Relaxed structures from a DFT study of interstitial H in amorphous In-Ga-Zn oxide (In:Ga:Zn = 1:2:1)

They can include metastable forms and reference structures, such as a clean host or a free molecule. Learned potentials proposed many of the starting structures, and made any amorphous part.

A periodic cell (Ga36In18O99Zn18), relaxed in r2SCAN:
171
Lattice="12.9293 0 0 0 12.9293 0 0 0 12.9293" pbc="T T T"
In 5.541 5.147 0.189
Zn 12.444 7.419 0.318
Ga 4.728 12.76 0.252
In 9.433 5.705 0.565
O 4.389 7.415 0.629
Ga 2.46 10.994 0.6
Ga 7.716 11.993 0.601
Zn 6.622 2.365 0.74
In 5.122 9.441 0.742
O 0.89 4.059 0.95
O 3.613 4.731 1.029
O 11.421 9.023 1.027
O 0.745 0.659 1.126
O 5.3 1.082 1.426
Ga 12.043 1.487 1.383
O 9.162 7.583 1.438
O 0.998 7.777 1.419
O 10.339 0.808 1.481
In 2.641 6.623 1.63
O 4.067 11.2 1.56
O 1.196 10.845 1.898
O 6.148 4.488 2.098
O 7.651 2.158 2.428
O 7.539 12.329 2.414
O 9.224 4.839 2.463
Zn 7.719 8.117 2.567
Ga 10.428 8.688 2.586
O 6.02 8.928 2.555
Ga 0.811 12.509 2.617
Zn 0.483 9.155 2.651
Ga 0.901 3.595 2.751
O 12.356 2.47 2.9
O 8.916 9.735 2.864
Zn 9.233 0.938 3.03
Ga 7.703 3.929 2.983
Ga 6.172 0.927 3.118
In 4.221 4.239 3.15
O 2.505 2.847 3.305
O 11.122 7.118 3.447
Zn 3.66 11.475 3.443
O 3.288 6.048 3.52
O 12.19 12.761 3.518
O 0.499 5.05 3.737
O 11.737 9.581 3.741
Ga 8.144 11.107 3.749
O 4.989 2.429 3.841
Ga 9.724 5.981 3.834
O 2.15 12.789 3.863
O 4.732 12.925 4.079
Ga 3.327 1.413 4.206
O 8.405 7.2 4.203
O 1.009 8.137 4.34
Ga 5.556 9.265 4.328
O 3.81 9.824 4.377
O 9.467 12.106 4.527
Ga 11.849 1.552 4.552
O 10.024 1.829 4.59
O 7.096 0.966 4.816
O 7.586 4.113 4.771
O 6.643 10.726 4.774
Ga 12.142 7.857 4.871
In 11.496 11.283 4.94
Zn 12.054 4.662 5.121
In 1.806 5.984 5.099
O 10.179 4.971 5.269
O 6.004 7.821 5.373
O 12.688 2.902 5.546
In 6.044 2.865 5.626
In 2.263 9.247 5.616
O 4.823 4.58 5.692
Zn 1.252 12.662 5.776
Ga 7.777 7.514 5.867
O 0.72 10.741 5.858
In 5.883 12.446 5.91
O 12.273 0.32 6.008
In 8.857 0.738 5.954
O 2.473 1.443 6
O 12.763 6.312 5.982
Zn 4.81 6.473 6.043
O 3.023 7.334 6.176
Ga 8.712 4.419 6.294
O 11.23 8.364 6.371
O 2.164 4.394 6.535
Ga 1.249 2.848 6.57
O 5.113 1.386 6.825
O 10.789 11.26 6.929
O 7.974 6.048 6.98
O 4.21 11.836 6.981
O 7.591 2.961 7.077
O 8.118 8.899 7.067
O 7.604 12.474 7.162
Ga 3.554 0.596 7.446
Zn 3.855 4.275 7.46
Ga 11.331 12.912 7.582
O 9.953 1.211 7.693
In 10.147 9.4 7.828
O 2.468 9.466 7.763
O 1.669 12.549 7.803
In 12.224 7.08 7.859
O 4.901 8.564 7.927
O 9.646 4.341 7.998
Ga 3.129 7.598 8.136
In 0.774 10.658 8.061
O 4.258 6.046 8.168
Zn 4.294 10.375 8.166
O 0.784 2.555 8.338
Ga 6.677 8.72 8.259
O 1.36 6.987 8.547
Ga 6.747 3.26 8.668
Ga 8.763 6.01 8.749
O 12.189 9.346 8.724
Ga 7.868 11.602 8.687
Ga 9.757 2.692 8.796
O 10.189 7.383 8.823
O 4.934 3.29 8.932
O 6.517 10.397 8.994
Ga 1.139 0.888 9.09
O 12.269 12.9 9.124
O 3.127 1.081 9.25
O 9.418 10.783 9.269
O 7.241 7.381 9.406
Zn 12.728 3.813 9.514
O 7.18 4.836 9.515
O 12.094 5.721 9.546
Zn 5.614 6.005 9.46
O 8.096 2.436 9.799
O 11.192 2.666 9.931
O 4.106 10.875 10.133
O 3.143 8.002 10.267
O 1.145 10.463 10.314
O 7.701 12.255 10.435
Zn 4.053 2.521 10.459
In 1.043 6.395 10.479
Ga 12.446 9.598 10.542
Zn 3.57 12.647 10.539
O 9.271 5.649 10.569
Ga 11.845 1.09 10.702
Ga 10.817 6.723 10.677
Ga 2.77 9.741 10.718
O 0.739 1.037 10.91
Zn 6.075 10.665 10.899
In 6.961 1.167 10.987
Ga 9.614 11.598 10.951
O 0.825 4.353 11.141
O 12.496 7.861 11.224
O 10.256 0.366 11.255
Ga 7.926 4.397 11.26
O 4.955 5.893 11.261
O 5.013 0.76 11.396
In 7.663 7.671 11.427
O 11.184 10.544 11.447
O 9.672 8.109 11.598
Ga 3.806 7.196 11.788
O 6.12 8.939 11.866
O 3.003 2.721 12.015
O 6.43 3.323 11.994
O 2.241 6.22 12.23
Zn 1.782 1.286 12.516
Zn 12.316 4.172 12.536
O 7.475 5.904 12.535
O 3.046 9.584 12.542
O 2.936 12.517 12.509
O 11.774 2.301 12.634
O 9.1 3.755 12.582
Ga 2.236 4.282 12.591
O 11.344 5.889 12.592
O 8.917 10.882 12.641
In 9.688 1.814 12.719
Ga 10.217 9.496 12.686
O 6.056 11.448 12.809
O 7.824 0.818 12.851
